Relaxed point defects in Y2AsTe2Rb (P-3m1)

Each is one defect in a periodic cell, named by the atoms that it adds and removes. Nearby atoms may have rearranged, and its site needn't be the most stable one. Unless it was free, the lattice is the bulk crystal's, which may come from another functional.

One Te vacancy (As14Rb14Te27Y28, charge +2), relaxed in r2SCAN+rVV10:
83
Lattice="8.6251 7.4696 0 10.7814 -3.7348 0 -4.3125 0 -23.849" pbc="T T T"
Y 4.312 7.468 -23.844
As 6.468 -1.285 -22.177
As 2.116 -1.219 -22.246
As 4.311 2.438 -22.246
As 0.048 2.507 -22.246
As 8.624 2.485 -22.208
As 12.972 2.502 -22.17
As 6.442 6.241 -22.178
Y 4.143 -2.398 -20.765
Y -1.989 1.342 -20.767
Y 4.32 4.784 -20.764
Y 2.159 1.239 -20.588
Y 6.489 1.207 -20.605
Y 10.798 1.273 -20.606
Y 8.588 4.977 -20.606
Te 4.33 -0.09 -18.833
Te 8.608 -0.074 -18.833
Te -0.081 0.017 -18.836
Te 10.84 3.745 -18.838
Te 2.22 3.785 -18.839
Te 6.423 3.77 -18.837
Rb 2.121 -1.229 -16.215
Rb 6.477 -1.225 -16.165
Rb 4.316 2.449 -16.213
Rb 0.034 2.506 -16.215
Rb 8.626 2.487 -16.236
Rb 12.917 2.483 -16.17
Rb 6.482 6.21 -16.171
Te 8.635 -2.486 -13.704
Te 2.159 1.245 -13.692
Te 10.771 1.246 -13.694
Te 6.475 1.255 -13.69
Te 4.311 4.976 -13.707
Te 8.629 4.975 -13.693
Te 12.935 4.985 -13.706
Y 0.006 -0.003 -11.914
Y 4.315 0.004 -11.915
Y 8.623 -0.002 -11.907
Y 12.934 -0.002 -11.917
Y 6.47 3.74 -11.909
Y 10.784 3.731 -11.909
Y 15.095 3.734 -11.924
Te 6.465 -1.252 -10.148
Te 2.16 -1.249 -10.147
Te 10.782 -1.249 -10.146
Te 4.313 2.491 -10.148
Te 8.625 2.488 -10.143
Te 12.944 2.485 -10.149
Te 6.468 6.229 -10.148
Rb 8.625 -2.486 -7.609
Rb 2.162 1.246 -7.612
Rb 6.468 1.243 -7.61
Rb 10.787 1.246 -7.61
Rb 15.098 1.246 -7.611
Rb 8.628 4.981 -7.611
Rb 12.941 4.975 -7.61
Te 0.003 0.002 -5.005
Te 4.317 -0.002 -5
Te 8.633 0.005 -5
Te 12.94 0.002 -4.998
Te 6.471 3.74 -5.002
Te 10.789 3.741 -4.995
Te 15.1 3.733 -4.997
Y 10.781 -1.256 -3.253
Y 6.479 -1.248 -3.264
Y 4.31 2.484 -3.265
Y 8.626 2.496 -3.262
Y 12.939 2.488 -3.27
Y 17.262 2.49 -3.252
Y 10.776 6.232 -3.252
As 8.623 -2.499 -1.608
As 6.475 1.243 -1.606
As 10.783 1.237 -1.6
As 15.102 1.246 -1.596
As 2.156 1.251 -1.606
As 8.635 4.978 -1.607
As 12.936 4.982 -1.597
Y 4.306 0.006 -0.057
Y 8.626 -0.014 -0.058
Y 6.482 3.738 -0.058
Y 12.941 0.021 -0.036
Y 10.804 3.721 -0.038
Y 15.074 3.724 -0.036

One As vacancy (As13Rb14Te28Y28, charge +3), relaxed in r2SCAN+rVV10:
83
Lattice="8.6251 7.4696 0 10.7814 -3.7348 0 -4.3125 0 -23.849" pbc="T T T"
As 2.166 -1.247 -22.23
As -0.007 2.48 -22.237
As 4.32 2.489 -22.237
As 8.618 2.482 -22.225
As 12.928 2.505 -22.243
As 6.469 6.237 -22.233
Y 10.763 1.185 -20.611
Y 2.216 1.259 -20.609
Y 4.266 5.024 -20.618
Y 8.619 4.979 -20.633
Y 4.064 -2.627 -20.483
Y -1.903 1.103 -20.482
Y 6.469 1.527 -20.482
Te 8.549 -0.053 -18.951
Te 15.095 3.828 -18.963
Te 4.394 -0.043 -18.946
Te 0.118 -0.056 -18.764
Te 2.152 3.737 -18.838
Te 10.674 3.653 -18.77
Te 6.443 3.867 -18.77
Rb 2.23 -1.263 -16.169
Rb 6.471 -1.243 -16.199
Rb 8.571 2.437 -16.176
Rb -0.022 2.521 -16.217
Rb 4.298 2.458 -16.214
Rb 12.974 2.497 -16.217
Rb 6.448 6.301 -16.175
Te 8.626 -2.469 -13.683
Te 2.15 1.248 -13.699
Te 6.452 1.238 -13.683
Te 10.786 1.255 -13.701
Te 4.315 4.977 -13.699
Te 8.625 4.982 -13.709
Te 12.958 4.97 -13.68
Y -0.001 0 -11.92
Y 4.305 -0.005 -11.91
Y 8.626 0.01 -11.912
Y 2.156 3.735 -11.92
Y 6.468 3.735 -11.92
Y 10.781 3.736 -11.919
Y 15.103 3.729 -11.908
Te 10.781 -1.246 -10.152
Te 4.313 2.487 -10.15
Te 2.151 -1.248 -10.146
Te 6.469 -1.247 -10.144
Te 8.623 2.495 -10.148
Te 12.936 2.486 -10.148
Te 6.472 6.218 -10.147
Rb 8.632 -2.5 -7.633
Rb 6.474 1.242 -7.629
Rb 10.767 1.242 -7.636
Rb 15.09 1.24 -7.629
Rb 2.156 1.256 -7.634
Rb 8.624 4.986 -7.627
Rb 12.935 4.977 -7.63
Te 0.02 0.019 -5.004
Te 4.306 0.013 -5.013
Te 8.628 -0.023 -5.001
Te 12.916 0.014 -5.003
Te 6.473 3.739 -5.012
Te 10.783 3.732 -5.008
Te 15.099 3.739 -5.011
Y 6.449 -1.253 -3.282
Y 4.288 2.504 -3.305
Y 8.627 2.465 -3.307
Y 12.935 2.508 -3.276
Y 17.27 2.506 -3.31
Y 10.799 6.218 -3.281
Y 10.78 -1.243 -3.211
As 6.431 1.267 -1.647
As 15.128 1.267 -1.645
As 8.625 4.938 -1.644
As 12.936 4.981 -1.626
As 8.669 -2.465 -1.532
As 10.781 1.194 -1.527
As 2.114 1.27 -1.534
Y 8.431 0.11 -0.116
Y 13.129 0.107 -0.112
Y 8.619 7.253 -0.113
Y 4.274 -0.002 -0.029
Y 6.471 3.733 -0.024
Y 10.802 3.709 -0.026
Y 15.106 3.771 -0.028

One As vacancy (As13Rb14Te28Y28, charge +1), relaxed in r2SCAN+rVV10:
83
Lattice="8.6251 7.4696 0 10.7814 -3.7348 0 -4.3125 0 -23.849" pbc="T T T"
As 2.163 -1.256 -22.238
As -0.012 2.497 -22.231
As 4.3 2.492 -22.233
As 8.622 2.48 -22.223
As 12.933 2.5 -22.24
As 6.479 6.226 -22.232
Y 4.199 -2.559 -20.578
Y -2.048 1.17 -20.568
Y 2.173 1.246 -20.619
Y 10.78 1.229 -20.617
Y 6.452 1.368 -20.574
Y 4.295 5.006 -20.619
Y 8.623 4.976 -20.624
Te 4.344 -0.032 -18.891
Te 8.575 -0.025 -18.914
Te 15.087 3.788 -18.881
Te 0.037 -0.028 -18.817
Te 2.16 3.73 -18.835
Te 10.752 3.71 -18.813
Te 6.46 3.773 -18.824
Rb 2.178 -1.252 -16.233
Rb 6.464 -1.244 -16.24
Rb -0.013 2.501 -16.247
Rb 4.305 2.477 -16.244
Rb 8.61 2.473 -16.239
Rb 12.95 2.489 -16.245
Rb 6.459 6.24 -16.234
Te 8.623 -2.487 -13.697
Te 2.155 1.246 -13.703
Te 6.467 1.248 -13.698
Te 10.781 1.25 -13.701
Te 4.315 4.981 -13.7
Te 8.626 4.981 -13.711
Te 12.943 4.98 -13.695
Y 0.001 -0.003 -11.929
Y 4.312 0.001 -11.922
Y 8.624 0.001 -11.923
Y 2.157 3.733 -11.928
Y 6.471 3.736 -11.927
Y 10.779 3.737 -11.928
Y 15.095 3.733 -11.918
Te 10.782 -1.248 -10.155
Te 4.314 2.489 -10.151
Te 8.625 2.49 -10.151
Te 12.933 2.485 -10.151
Te 2.156 -1.247 -10.149
Te 6.468 -1.247 -10.145
Te 6.472 6.221 -10.149
Rb 8.631 -2.488 -7.603
Rb 2.156 1.249 -7.604
Rb 10.779 1.245 -7.604
Rb 15.096 1.246 -7.604
Rb 6.474 1.251 -7.602
Rb 8.626 4.986 -7.597
Rb 12.939 4.982 -7.602
Te 0.008 0.009 -5.005
Te 4.31 0.015 -5.005
Te 8.627 -0.004 -5.006
Te 12.934 0.012 -5.01
Te 6.477 3.737 -4.999
Te 10.783 3.739 -5.005
Te 15.101 3.743 -5.005
Y 4.297 2.503 -3.255
Y 8.632 2.477 -3.256
Y 17.262 2.501 -3.259
Y 6.46 -1.243 -3.247
Y 10.785 -1.24 -3.22
Y 12.938 2.496 -3.242
Y 10.792 6.227 -3.244
As 8.651 -2.476 -1.56
As 10.784 1.217 -1.584
As 2.136 1.26 -1.578
As 6.458 1.256 -1.622
As 15.1 1.25 -1.624
As 8.625 4.97 -1.616
As 12.931 4.98 -1.621
Y 8.534 0.056 -0.052
Y 4.295 0.003 -0.006
Y 13.024 0.058 -0.044
Y 6.47 3.734 -0.007
Y 10.785 3.718 -0.002
Y 15.091 3.744 -0.007
Y 8.629 7.373 -0.048

One As vacancy (As13Rb14Te28Y28, charge +2, atomic moments summing to 0.4 μB), relaxed in r2SCAN+rVV10:
83
Lattice="8.6251 7.4696 0 10.7814 -3.7348 0 -4.3125 0 -23.849" pbc="T T T"
As 2.164 -1.252 -22.235
As -0.008 2.49 -22.233
As 4.309 2.491 -22.234
As 8.621 2.482 -22.222
As 12.93 2.499 -22.243
As 6.474 6.232 -22.234
Y 10.772 1.206 -20.611
Y 2.196 1.253 -20.614
Y 4.281 5.016 -20.617
Y 8.62 4.98 -20.633
Y 4.129 -2.594 -20.531
Y -1.97 1.134 -20.523
Y 6.461 1.449 -20.527
Te 4.366 -0.037 -18.918
Te 8.562 -0.037 -18.93
Te 15.09 3.807 -18.92
Te 0.081 -0.046 -18.789
Te 2.16 3.733 -18.839
Te 10.711 3.689 -18.795
Te 6.457 3.818 -18.798
Rb 2.202 -1.256 -16.186
Rb 6.468 -1.243 -16.206
Rb -0.015 2.511 -16.217
Rb 4.301 2.468 -16.215
Rb 8.594 2.457 -16.191
Rb 12.963 2.491 -16.216
Rb 6.452 6.268 -16.19
Te 8.625 -2.478 -13.689
Te 2.153 1.249 -13.698
Te 6.461 1.242 -13.688
Te 10.784 1.252 -13.697
Te 4.314 4.978 -13.696
Te 8.626 4.982 -13.705
Te 12.948 4.976 -13.687
Y 0 -0.001 -11.924
Y 4.308 -0.002 -11.917
Y 8.625 0.004 -11.917
Y 2.156 3.734 -11.922
Y 6.469 3.736 -11.924
Y 10.78 3.736 -11.923
Y 15.098 3.731 -11.915
Te 2.153 -1.248 -10.151
Te 10.781 -1.247 -10.156
Te 4.313 2.488 -10.154
Te 8.623 2.492 -10.154
Te 12.935 2.485 -10.152
Te 6.472 6.22 -10.152
Te 6.468 -1.248 -10.149
Rb 8.632 -2.493 -7.632
Rb 6.475 1.245 -7.632
Rb 10.773 1.242 -7.634
Rb 15.091 1.242 -7.632
Rb 2.153 1.254 -7.633
Rb 8.626 4.987 -7.63
Rb 12.937 4.979 -7.635
Te 0.011 0.015 -5.002
Te 4.31 0.013 -4.999
Te 8.63 -0.012 -5.005
Te 12.922 0.012 -5.006
Te 6.476 3.737 -4.995
Te 10.779 3.735 -5.001
Te 15.1 3.739 -4.998
Y 6.459 -1.248 -3.267
Y 4.292 2.504 -3.281
Y 8.63 2.471 -3.282
Y 12.934 2.501 -3.261
Y 17.266 2.504 -3.284
Y 10.794 6.224 -3.266
Y 10.781 -1.242 -3.214
As 10.783 1.209 -1.559
As 2.128 1.263 -1.56
As 6.445 1.26 -1.634
As 15.111 1.257 -1.631
As 8.625 4.957 -1.629
As 12.933 4.981 -1.627
As 8.657 -2.472 -1.548
Y 8.483 0.086 -0.086
Y 13.076 0.082 -0.08
Y 8.623 7.313 -0.083
Y 4.286 0.001 -0.017
Y 6.471 3.733 -0.018
Y 10.794 3.712 -0.016
Y 15.098 3.758 -0.019

One Rb vacancy (As14Rb13Te28Y28, charge -1), relaxed in r2SCAN+rVV10:
83
Lattice="8.6251 7.4696 0 10.7814 -3.7348 0 -4.3125 0 -23.849" pbc="T T T"
As 6.467 -1.248 -22.26
As 2.152 -1.248 -22.249
As 0.01 2.483 -22.246
As 4.312 2.496 -22.245
As 8.626 2.493 -22.246
As 12.927 2.483 -22.247
As 6.473 6.219 -22.246
Y 4.31 -2.494 -20.612
Y -2.155 1.242 -20.614
Y 2.178 1.239 -20.596
Y 6.47 1.242 -20.613
Y 10.766 1.224 -20.596
Y 4.303 4.999 -20.599
Y 8.628 4.977 -20.611
Te 4.347 -0.025 -18.865
Te 8.584 -0.032 -18.86
Te 15.091 3.771 -18.865
Te 0.014 -0.011 -18.833
Te 2.154 3.727 -18.806
Te 6.462 3.745 -18.842
Te 10.763 3.71 -18.831
Rb 2.271 -1.256 -16.27
Rb 10.667 -1.242 -16.268
Rb 4.363 2.379 -16.268
Rb 8.563 2.388 -16.27
Rb 12.998 2.583 -16.265
Rb 6.413 6.326 -16.27
Te 8.58 -2.468 -13.681
Te 2.143 1.248 -13.704
Te 6.465 1.195 -13.679
Te 10.796 1.257 -13.704
Te 4.317 4.965 -13.702
Te 8.626 4.982 -13.736
Te 12.982 5.005 -13.682
Y -0.028 0.004 -11.944
Y 4.311 -0.005 -11.916
Y 8.625 -0.001 -11.918
Y 2.155 3.733 -11.926
Y 6.48 3.705 -11.944
Y 15.092 3.732 -11.916
Y 10.8 3.754 -11.943
Te 10.789 -1.253 -10.133
Te 2.138 -1.242 -10.137
Te 6.469 -1.25 -10.116
Te 4.311 2.494 -10.134
Te 8.64 2.497 -10.135
Te 12.93 2.479 -10.132
Te 6.471 6.203 -10.138
Rb 8.633 -2.493 -7.587
Rb 2.161 1.245 -7.584
Rb 10.782 1.24 -7.585
Rb 15.094 1.249 -7.585
Rb 6.474 1.251 -7.587
Rb 8.629 4.982 -7.583
Rb 12.933 4.977 -7.587
Te 0.005 0.004 -5.017
Te 4.32 0.006 -5.02
Te 8.63 0.005 -5.018
Te 12.941 0.005 -5.016
Te 6.473 3.744 -5.021
Te 10.785 3.738 -5.017
Te 15.1 3.738 -5.021
Y 6.471 -1.245 -3.239
Y 10.783 -1.245 -3.239
Y 4.317 2.492 -3.241
Y 8.626 2.491 -3.241
Y 12.942 2.492 -3.238
Y 17.253 2.491 -3.24
Y 10.786 6.225 -3.239
As 8.626 -2.491 -1.631
As 2.161 1.245 -1.632
As 6.471 1.245 -1.635
As 10.784 1.247 -1.632
As 15.096 1.244 -1.635
As 8.629 4.98 -1.634
As 12.94 4.98 -1.636
Y 4.317 -0.001 -0.002
Y 8.627 0.001 -0.005
Y 12.941 -0.001 -0.004
Y 6.472 3.735 0.001
Y 10.782 3.736 -0.002
Y 15.094 3.732 -0.002
Y 8.626 7.467 -0.005

One Y vacancy (As14Rb14Te28Y27, charge -1, atomic moments summing to 1.2 μB), relaxed in r2SCAN+rVV10:
83
Lattice="8.6251 7.4696 0 10.7814 -3.7348 0 -4.3125 0 -23.849" pbc="T T T"
Y 8.626 -0.05 -23.769
Y -4.262 0.022 -23.766
Y -0.049 0.018 -23.773
Y 4.294 0.012 -23.84
Y 2.183 3.744 -23.834
Y 6.473 3.717 -23.84
Y 10.783 3.736 -23.83
As 6.385 -1.202 -22.286
As 0.072 2.528 -22.287
As 6.468 6.123 -22.277
As 2.137 -1.246 -22.241
As 4.31 2.488 -22.236
As 8.635 2.473 -22.241
As 12.947 2.501 -22.239
Y 4.365 -2.48 -20.638
Y 6.485 1.192 -20.621
Y 10.754 1.194 -20.624
Y 2.097 1.258 -20.632
Y 4.351 5.005 -20.633
Y 8.591 5.016 -20.629
Te -0.033 0.007 -18.879
Te 4.277 -0.002 -18.856
Te 8.62 -0.022 -18.889
Te 2.169 3.749 -18.853
Te 6.468 3.715 -18.855
Te 10.804 3.729 -18.881
Te 15.138 3.761 -18.891
Rb 2.15 -1.256 -16.306
Rb 6.485 -1.243 -16.331
Rb -0.023 2.484 -16.335
Rb 4.31 2.487 -16.298
Rb 8.635 2.492 -16.319
Rb 12.946 2.496 -16.307
Rb 6.467 6.24 -16.326
Te 8.625 -2.488 -13.698
Te 2.155 1.249 -13.71
Te 6.472 1.245 -13.705
Te 10.782 1.243 -13.704
Te 4.315 4.982 -13.702
Te 8.622 4.982 -13.702
Te 12.943 4.985 -13.703
Y 0.001 0.001 -11.928
Y 4.312 0.002 -11.93
Y 8.626 -0.001 -11.927
Y 2.157 3.734 -11.93
Y 6.469 3.733 -11.928
Y 10.782 3.734 -11.933
Y 15.094 3.735 -11.925
Te 2.157 -1.249 -10.148
Te 6.469 -1.246 -10.144
Te 10.783 -1.246 -10.145
Te 4.312 2.488 -10.146
Te 8.626 2.489 -10.148
Te 12.935 2.487 -10.147
Te 6.469 6.22 -10.146
Rb 8.631 -2.495 -7.558
Rb 2.158 1.244 -7.56
Rb 6.471 1.246 -7.558
Rb 10.785 1.245 -7.559
Rb 15.09 1.243 -7.56
Rb 8.625 4.983 -7.557
Rb 12.941 4.985 -7.558
Te 0.009 0.006 -4.991
Te 4.311 0.011 -4.996
Te 8.629 0 -5.002
Te 12.939 -0.001 -4.994
Te 6.467 3.741 -5
Te 10.787 3.739 -5.001
Te 15.097 3.735 -5.005
Y 6.467 -1.247 -3.204
Y 10.779 -1.244 -3.198
Y 4.316 2.498 -3.2
Y 8.629 2.492 -3.21
Y 12.943 2.487 -3.2
Y 17.256 2.496 -3.198
Y 10.791 6.222 -3.201
As 8.622 -2.496 -1.617
As 2.159 1.245 -1.599
As 6.455 1.244 -1.622
As 10.785 1.233 -1.625
As 15.092 1.249 -1.609
As 8.631 4.987 -1.629
As 12.949 4.977 -1.622

One Y vacancy (As14Rb14Te28Y27, charge -2, atomic moments summing to 0.6 μB), relaxed in r2SCAN+rVV10:
83
Lattice="8.6251 7.4696 0 10.7814 -3.7348 0 -4.3125 0 -23.849" pbc="T T T"
Y 8.63 -0.055 -23.76
Y -4.26 0.024 -23.759
Y -0.049 0.023 -23.764
Y 4.296 0.011 -23.834
Y 2.181 3.737 -23.826
Y 6.471 3.717 -23.831
Y 10.783 3.736 -23.825
As 6.382 -1.199 -22.289
As 0.077 2.526 -22.288
As 6.468 6.122 -22.284
As 2.136 -1.246 -22.237
As 4.312 2.486 -22.232
As 8.637 2.473 -22.238
As 12.947 2.502 -22.234
Y 4.37 -2.483 -20.627
Y 2.083 1.248 -20.617
Y 6.49 1.189 -20.618
Y 10.747 1.181 -20.624
Y 4.351 5.022 -20.627
Y 8.591 5.035 -20.609
Te 8.614 -0.014 -18.863
Te 10.796 3.709 -18.872
Te 15.113 3.758 -18.86
Te -0.018 -0.006 -18.842
Te 4.287 0.001 -18.84
Te 2.167 3.745 -18.839
Te 6.453 3.721 -18.838
Rb -0.028 2.478 -16.355
Rb 2.161 -1.271 -16.332
Rb 6.487 -1.243 -16.346
Rb 4.307 2.487 -16.317
Rb 8.63 2.501 -16.335
Rb 12.929 2.49 -16.324
Rb 6.465 6.242 -16.342
Te 8.626 -2.487 -13.693
Te 2.153 1.248 -13.706
Te 6.472 1.247 -13.702
Te 10.779 1.243 -13.705
Te 4.314 4.985 -13.706
Te 8.624 4.986 -13.705
Te 12.942 4.983 -13.704
Y 0.001 0.001 -11.927
Y 4.312 0.001 -11.931
Y 8.626 0.001 -11.925
Y 2.157 3.737 -11.932
Y 6.47 3.736 -11.931
Y 10.781 3.734 -11.934
Y 15.094 3.735 -11.926
Te 2.158 -1.248 -10.144
Te 6.468 -1.245 -10.14
Te 10.785 -1.244 -10.141
Te 4.314 2.489 -10.145
Te 8.625 2.491 -10.144
Te 12.936 2.489 -10.144
Te 6.469 6.222 -10.142
Rb 8.633 -2.494 -7.544
Rb 2.16 1.245 -7.546
Rb 6.471 1.245 -7.541
Rb 10.786 1.246 -7.54
Rb 15.092 1.245 -7.545
Rb 8.627 4.985 -7.541
Rb 12.94 4.986 -7.545
Te 0.014 0.01 -5.012
Te 4.31 0.012 -5.015
Te 8.632 0.001 -5.021
Te 12.943 -0.002 -5.012
Te 6.47 3.743 -5.024
Te 10.791 3.74 -5.022
Te 15.098 3.737 -5.031
Y 6.468 -1.248 -3.205
Y 10.778 -1.242 -3.196
Y 4.321 2.498 -3.199
Y 8.63 2.491 -3.209
Y 12.946 2.488 -3.199
Y 17.257 2.495 -3.2
Y 10.789 6.217 -3.199
As 8.622 -2.498 -1.635
As 2.161 1.244 -1.616
As 6.462 1.243 -1.644
As 10.787 1.236 -1.642
As 15.094 1.252 -1.627
As 8.63 4.985 -1.646
As 12.953 4.977 -1.635

One interstitial As atom (As15Rb14Te28Y28, charge +1), loosely relaxed in r2SCAN+rVV10:
85
Lattice="8.6251 7.4696 0 10.7814 -3.7348 0 -4.3125 0 -23.849" pbc="T T T"
As 2.138 -1.239 -22.252
As 6.426 -1.228 -22.296
As 0.022 2.501 -22.256
As 4.296 2.49 -22.266
As 8.624 2.463 -22.251
As 6.465 6.177 -22.284
As 12.951 2.496 -22.247
Y -2.183 1.235 -20.878
Y 4.265 -2.44 -20.683
Y 2.169 1.267 -20.667
Y 6.418 1.252 -20.676
Y 10.824 1.264 -20.665
Y 4.319 4.93 -20.66
Y 8.617 4.901 -20.673
Te 4.305 -0.002 -18.852
Te 0.152 -0.154 -18.784
Te 8.591 0.214 -18.788
Te 2.141 3.717 -18.842
Te 6.467 3.74 -18.849
Te 10.825 3.72 -18.837
Te 14.946 3.666 -18.809
As 8.653 -2.489 -18.19
Rb 2.225 -1.285 -16.168
Rb 4.321 2.483 -16.246
Rb 12.901 2.459 -16.179
Rb 8.649 2.574 -16.178
Rb 6.372 -1.184 -16.119
Rb 0.107 2.547 -16.113
Rb 6.466 6.108 -16.106
Te 8.629 -2.489 -13.659
Te 2.184 1.235 -13.645
Te 6.476 1.278 -13.648
Te 10.783 1.267 -13.628
Te 4.297 4.962 -13.646
Te 8.649 4.987 -13.624
Te 12.94 4.962 -13.621
Y 0.004 0.009 -11.867
Y 4.327 0 -11.859
Y 8.626 -0.001 -11.872
Y 12.939 -0.007 -11.857
Y 6.471 3.745 -11.858
Y 15.108 3.724 -11.868
Y 10.784 3.738 -11.831
Te 6.477 -1.255 -10.104
Te 2.161 -1.233 -10.089
Te 10.782 -1.244 -10.097
Te 4.32 2.488 -10.094
Te 8.618 2.485 -10.089
Te 12.946 2.483 -10.09
Te 6.477 6.225 -10.097
Rb 8.63 -2.493 -7.563
Rb 6.464 1.234 -7.564
Rb 10.782 1.247 -7.566
Rb 15.101 1.244 -7.566
Rb 2.157 1.255 -7.563
Rb 8.629 4.983 -7.566
Rb 12.941 4.983 -7.567
Te 0.006 0.004 -5.017
Te 4.309 0.004 -5.017
Te 8.626 0.005 -5.019
Te 12.937 0.004 -5.016
Te 6.468 3.735 -5.025
Te 10.784 3.737 -5.02
Te 15.094 3.737 -5.021
Y 6.468 -1.246 -3.268
Y 10.779 -1.246 -3.265
Y 4.313 2.49 -3.267
Y 8.623 2.494 -3.268
Y 12.938 2.492 -3.269
Y 17.252 2.488 -3.269
Y 10.781 6.223 -3.264
As 8.613 -2.495 -1.64
As 2.157 1.242 -1.629
As 6.463 1.247 -1.647
As 10.776 1.244 -1.643
As 15.095 1.248 -1.636
As 8.622 4.975 -1.649
As 12.942 4.972 -1.635
Y 4.318 -0.01 -0.055
Y 8.61 0.007 -0.062
Y 12.935 0.008 -0.054
Y 6.472 3.746 -0.054
Y 10.784 3.724 -0.063
Y 8.616 7.46 -0.051
Y 15.097 3.732 -0.049

One interstitial As atom (As15Rb14Te28Y28, charge -1), loosely relaxed in r2SCAN+rVV10:
85
Lattice="8.6251 7.4696 0 10.7814 -3.7348 0 -4.3125 0 -23.849" pbc="T T T"
As -2.153 -0.014 -23.814
Y 0.469 0.007 -23.834
Y 2.154 3.747 -23.839
Y 10.73 3.722 -23.831
Y 6.462 3.76 -23.791
As 6.4 -1.232 -22.238
As 8.624 2.435 -22.201
As 0.091 2.476 -22.212
As 4.289 2.47 -22.199
As 2.267 -1.306 -22.13
As 12.846 2.441 -22.123
As 6.482 5.84 -21.866
Y -2.142 1.102 -20.835
Y 2.175 1.219 -20.56
Y 6.463 1.198 -20.588
Y 10.737 1.162 -20.583
Y 4.335 -2.519 -20.527
Y 4.238 4.883 -20.498
Y 8.7 4.872 -20.495
Te 8.597 -0.147 -18.879
Te -0.01 -0.034 -18.833
Te 4.319 -0.03 -18.766
Te 15.145 3.708 -18.829
Te 6.467 3.63 -18.734
Te 10.839 3.639 -18.738
Te 2.098 3.661 -18.734
Rb 2.135 -1.258 -16.274
Rb 6.467 -1.271 -16.266
Rb -0.055 2.446 -16.258
Rb 8.639 2.394 -16.281
Rb 6.485 6.2 -16.275
Rb 4.296 2.467 -16.236
Rb 13.002 2.472 -16.25
Te 8.61 -2.489 -13.684
Te 2.148 1.252 -13.692
Te 6.469 1.255 -13.69
Te 10.785 1.256 -13.698
Te 4.32 4.991 -13.679
Te 8.623 4.976 -13.7
Te 12.93 4.99 -13.69
Y -0.005 0.011 -11.918
Y 4.314 0.014 -11.92
Y 8.624 0.015 -11.914
Y 12.928 0.015 -11.918
Y 6.469 3.747 -11.911
Y 10.773 3.746 -11.916
Y 15.086 3.748 -11.905
Te 2.16 -1.222 -10.147
Te 6.468 -1.229 -10.135
Te 10.776 -1.223 -10.134
Te 4.296 2.506 -10.149
Te 8.614 2.508 -10.132
Te 12.926 2.508 -10.138
Te 6.473 6.243 -10.137
Rb 8.64 -2.453 -7.555
Rb 2.135 1.294 -7.554
Rb 6.398 1.29 -7.577
Rb 15.104 1.294 -7.594
Rb 8.666 5.041 -7.567
Rb 12.931 5.03 -7.563
Rb 10.762 1.362 -7.549
Te 8.57 0.116 -5.087
Te 12.931 0.128 -5.096
Te 6.506 3.827 -5.087
Te 15.081 3.788 -5.064
Te 0.004 0.061 -4.996
Te 4.251 0.052 -4.997
Te 10.805 3.907 -4.948
Y 6.441 -1.19 -3.304
Y 10.713 -1.119 -3.326
Y 17.225 2.54 -3.27
Y 4.362 2.607 -3.323
Y 8.664 2.598 -3.253
Y 12.939 2.562 -3.243
Y 10.76 6.39 -2.995
As 2.13 1.632 -1.936
As 8.507 -2.399 -1.704
As 6.559 1.324 -1.714
As 10.777 1.329 -1.63
As 15.108 1.29 -1.63
As 8.525 5.016 -1.62
As 13.002 4.991 -1.592
Y 8.675 0.043 -0.002
Y 12.934 0.007 -0.041
Y 18.942 3.763 -0.009

One interstitial Rb atom (As14Rb15Te28Y28, charge +1), loosely relaxed in r2SCAN+rVV10:
85
Lattice="8.6251 7.4696 0 10.7814 -3.7348 0 -4.3125 0 -23.849" pbc="T T T"
As 6.459 -1.255 -22.261
As 2.149 -1.246 -22.265
As -0.005 2.498 -22.259
As 4.312 2.486 -22.277
As 8.626 2.479 -22.264
As 12.94 2.49 -22.264
As 6.48 6.218 -22.256
Y 4.28 -2.488 -20.67
Y -2.16 1.242 -20.726
Y 6.445 1.224 -20.687
Y 2.154 1.268 -20.69
Y 10.799 1.264 -20.668
Y 8.637 4.944 -20.667
Y 4.334 4.959 -20.689
Te 0.05 -0.037 -18.899
Te 4.249 0.009 -18.905
Te 8.624 0.045 -18.89
Te 6.479 3.668 -18.905
Te 15.035 3.692 -18.902
Te 2.193 3.764 -18.902
Te 10.783 3.726 -18.845
Rb 8.616 -2.513 -16.834
Rb 2.082 -1.27 -16.252
Rb 8.692 2.431 -16.251
Rb 4.307 2.486 -16.296
Rb 12.952 2.566 -16.25
Rb 5.974 -0.963 -16.136
Rb 0.471 2.783 -16.133
Rb 6.486 5.635 -16.129
Te 8.626 -2.483 -13.583
Te 2.202 1.203 -13.643
Te 6.485 1.305 -13.642
Te 10.794 1.294 -13.609
Te 4.251 4.968 -13.642
Te 8.667 4.957 -13.605
Te 12.904 4.966 -13.609
Y 0.017 -0.009 -11.854
Y 8.631 0.023 -11.854
Y 15.08 3.727 -11.855
Y 4.339 0.002 -11.843
Y 2.146 3.714 -11.841
Y 10.786 3.736 -11.793
Y 6.458 3.759 -11.843
Te 6.482 -1.251 -10.099
Te 10.775 -1.254 -10.093
Te 2.169 -1.226 -10.074
Te 4.316 2.489 -10.086
Te 8.607 2.492 -10.073
Te 12.95 2.472 -10.073
Te 6.467 6.236 -10.094
Rb 8.627 -2.487 -7.538
Rb 6.463 1.238 -7.536
Rb 10.781 1.244 -7.541
Rb 15.111 1.243 -7.537
Rb 2.157 1.261 -7.537
Rb 8.626 4.99 -7.541
Rb 12.947 4.982 -7.54
Te 0.006 0.006 -5.01
Te 4.312 0.007 -5.008
Te 8.629 0.005 -5.008
Te 12.942 0.009 -5.01
Te 6.476 3.739 -5.01
Te 10.788 3.739 -5.012
Te 15.097 3.74 -5.008
Y 17.252 2.49 -3.251
Y 6.469 -1.243 -3.25
Y 10.784 -1.245 -3.248
Y 4.313 2.493 -3.248
Y 8.628 2.491 -3.25
Y 12.938 2.491 -3.249
Y 10.783 6.223 -3.247
As 8.628 -2.491 -1.633
As 2.159 1.244 -1.632
As 6.469 1.248 -1.632
As 10.782 1.243 -1.63
As 15.095 1.246 -1.634
As 8.629 4.98 -1.628
As 12.94 4.979 -1.633
Y 4.317 -0.004 -0.04
Y 8.616 -0.005 -0.044
Y 12.937 0.003 -0.04
Y 6.468 3.741 -0.041
Y 10.789 3.729 -0.042
Y 15.094 3.733 -0.033
Y 8.622 7.465 -0.038
